Relaxed structures: SnSe2 on PtSeS

In the stack, the two sheets are strained by up to about 3% to share a cell.

The stack (Pt13S13Se37Sn12), relaxed in r2SCAN+rVV10:
75
Lattice="13.1173 0 0 -6.5586 11.3599 0 0 0 23.0918" pbc="T T F"
Se 2.017 0.583 7.019
Se 11.603 1.454 7.018
Se 8.071 2.329 7.017
Se 4.542 3.206 7.017
Se 1.01 4.077 7.018
Se -2.523 4.95 7.017
Se 7.065 5.825 7.018
Se 3.533 6.7 7.018
Se -0.001 7.574 7.017
Se -3.533 8.447 7.018
Se 6.055 9.321 7.019
Se 2.522 10.196 7.018
Se -1.01 11.07 7.017
Pt 1.514 6.117 8.349
Pt 0 -0.001 8.356
Pt 9.586 0.873 8.353
Pt 6.054 1.748 8.353
Pt 2.522 2.621 8.353
Pt -1.009 3.493 8.351
Pt 8.576 4.369 8.353
Pt 5.046 5.243 8.352
Pt -2.019 6.991 8.35
Pt 7.568 7.866 8.354
Pt 4.038 8.739 8.352
Pt 0.504 9.613 8.35
Pt -3.029 10.487 8.353
S -0.501 5.53 9.547
S 2.013 8.161 9.549
S 7.564 0.293 9.562
S 4.038 1.166 9.564
S 0.511 2.039 9.561
S 10.092 2.91 9.562
S 6.56 3.787 9.566
S 3.032 4.665 9.553
S 9.08 6.402 9.56
S 5.549 7.285 9.561
S -1.52 9.025 9.555
S -5.046 9.902 9.566
S 4.539 10.78 9.565
Se 2.495 0.172 12.918
Se 9.059 0.169 12.92
Se -0.79 2.063 12.921
Se 5.776 2.063 12.918
Se 2.491 3.951 12.926
Se 9.052 3.96 12.919
Se 5.777 5.845 12.92
Se -0.787 5.855 12.933
Se -4.061 7.749 12.921
Se 2.502 7.737 12.93
Se -0.776 9.642 12.925
Se 5.778 9.634 12.917
Sn 0.312 0.17 14.513
Sn 6.869 0.17 14.511
Sn 3.589 2.062 14.512
Sn 10.149 2.063 14.511
Sn 0.311 3.955 14.515
Sn 6.868 3.957 14.51
Sn -2.97 5.85 14.514
Sn 3.59 5.852 14.514
Sn 0.309 7.744 14.516
Sn 6.867 7.745 14.512
Sn -2.971 9.635 14.514
Sn 3.59 9.638 14.514
Se 4.681 0.169 16.102
Se 11.242 0.169 16.103
Se 1.402 2.062 16.103
Se 7.962 2.064 16.101
Se -1.876 3.956 16.103
Se 4.682 3.956 16.102
Se 1.403 5.85 16.103
Se 7.962 5.852 16.102
Se -1.877 7.745 16.104
Se 4.684 7.745 16.103
Se -5.156 9.637 16.103
Se 1.404 9.636 16.103
